Relaxed surfaces of PdTeS (P3m1)

Miller indices refer to the conventional cell with roughly a = 3.8 Å, c = 4.8 Å. A slab's termination, or an adsorbate's site, needn't be the most stable one. Unless it was free, the lattice is the bulk crystal's, which may come from another functional.

A (0001) slab (2 Pd, 2 S and 2 Te atoms), relaxed in RPBE with the first 3 atoms held:
6
Lattice="3.8212 0 0 -1.9106 3.3093 0 0 0 21.8007" pbc="T T F"
Te 0 2.206 9.819
S 1.911 1.103 11.982
Pd 0 0 13.179
S 1.911 1.103 7.208
Pd 0 0 8.366
Te 0 2.206 14.715

A (0001) slab (2 Pd, 2 S and 2 Te atoms), relaxed in RPBE with the first 3 atoms held:
6
Lattice="3.8212 0 0 -1.9106 3.3093 0 0 0 21.8007" pbc="T T F"
S 1.911 1.103 5.958
Pd 0 0 7.116
Te 0 2.206 8.569
S 1.911 1.103 11.02
Pd 0 0 12.21
Te 0 2.206 13.736

A (0001) slab with O added as an adsorbate (1 O, 6 Pd, 6 S and 6 Te atoms), relaxed in RPBE with the first 9 atoms held:
19
Lattice="0 6.6185 0 -5.7318 3.3093 0 0 0 21.8007" pbc="T T F"
Te -3.821 2.206 5.836
Te 0 2.206 5.836
Te -1.911 5.515 5.836
Pd 0 0 7.372
Pd -1.911 3.309 7.372
Pd -3.821 6.619 7.372
S -1.911 1.103 8.569
S -3.821 4.412 8.569
S 0 4.412 8.569
Te -3.821 2.261 10.99
Te -5.684 5.488 10.99
Te -1.958 5.488 10.99
Pd -1.877 3.29 12.475
Pd -0.033 6.599 12.475
Pd -3.821 6.657 12.475
S -1.911 1.103 13.643
S -3.821 4.412 13.648
S 0 4.412 13.643
O -3.821 4.412 15.145

A (0001) slab with O added as an adsorbate (1 O, 6 Pd, 6 S and 6 Te atoms), relaxed in RPBE with the first 9 atoms held:
19
Lattice="0 6.6185 0 -5.7318 3.3093 0 0 0 21.8007" pbc="T T F"
S -1.911 1.103 5.958
S -3.821 4.412 5.958
S 0 4.412 5.958
Pd 0 0 7.116
Pd -1.911 3.309 7.116
Pd -3.821 6.619 7.116
Te -3.821 2.206 8.569
Te 0 2.206 8.569
Te -1.911 5.515 8.569
S -1.667 0.962 10.691
S -3.67 4.403 11.056
S -5.648 7.596 11.056
Pd -5.646 3.26 12.102
Pd -1.835 3.207 12.155
Pd -3.694 6.604 12.155
Te -3.766 2.174 13.633
Te -0.125 2.013 13.763
Te -1.806 5.721 13.763
O -1.457 0.841 14.877

A (0001) slab with OH added as an adsorbate (1 H, 1 O, 6 Pd, 6 S and 6 Te atoms), relaxed in RPBE with the first 9 atoms held:
20
Lattice="0 6.6185 0 -5.7318 3.3093 0 0 0 21.8007" pbc="T T F"
Te -3.821 2.206 5.836
Te 0 2.206 5.836
Te -1.911 5.515 5.836
Pd 0 0 7.372
Pd -1.911 3.309 7.372
Pd -3.821 6.619 7.372
S -1.911 1.103 8.569
S -3.821 4.412 8.569
S 0 4.412 8.569
Te -0.007 2.193 11.006
Te -1.897 5.456 11.005
Te -3.856 8.761 11.001
Pd -1.956 3.241 12.491
Pd -3.787 6.55 12.5
Pd -0.006 6.614 12.488
S -0.029 4.383 13.648
S -3.827 4.366 13.664
S -1.914 7.673 13.666
O -5.705 7.686 15.336
H -0.727 4.92 15.643

A (0001) slab with OH added as an adsorbate (1 H, 1 O, 6 Pd, 6 S and 6 Te atoms), relaxed in RPBE with the first 9 atoms held:
20
Lattice="0 6.6185 0 -5.7318 3.3093 0 0 0 21.8007" pbc="T T F"
S -1.911 1.103 5.958
S -3.821 4.412 5.958
S 0 4.412 5.958
Pd 0 0 7.116
Pd -1.911 3.309 7.116
Pd -3.821 6.619 7.116
Te -3.821 2.206 8.569
Te 0 2.206 8.569
Te -1.911 5.515 8.569
S -5.722 7.403 10.901
S -3.817 4.257 11.068
S -1.877 7.583 11.055
Pd -5.724 9.765 12.136
Pd -1.869 3.174 12.231
Pd -3.836 6.476 12.205
Te -1.904 5.445 13.676
Te -3.82 8.729 13.671
Te -5.709 5.432 13.836
O -0.063 3.668 15.326
H -5.18 6.721 16.038

A (0001) slab with OH added as an adsorbate (1 H, 1 O, 6 Pd, 6 S and 6 Te atoms), relaxed in RPBE with the first 9 atoms held:
20
Lattice="0 6.6185 0 -5.7318 3.3093 0 0 0 21.8007" pbc="T T F"
S -1.911 1.103 5.958
S -3.821 4.412 5.958
S 0 4.412 5.958
Pd 0 0 7.116
Pd -1.911 3.309 7.116
Pd -3.821 6.619 7.116
Te -3.821 2.206 8.569
Te 0 2.206 8.569
Te -1.911 5.515 8.569
S -1.822 1.052 10.886
S -3.757 4.402 11.074
S -5.691 7.671 11.074
Pd -5.703 3.293 12.18
Pd -1.874 3.267 12.203
Pd -3.766 6.608 12.203
Te -3.822 2.206 13.691
Te -5.71 5.472 13.729
Te -1.862 5.518 13.729
O -1.646 0.95 15.097
H -1.283 0.74 15.978
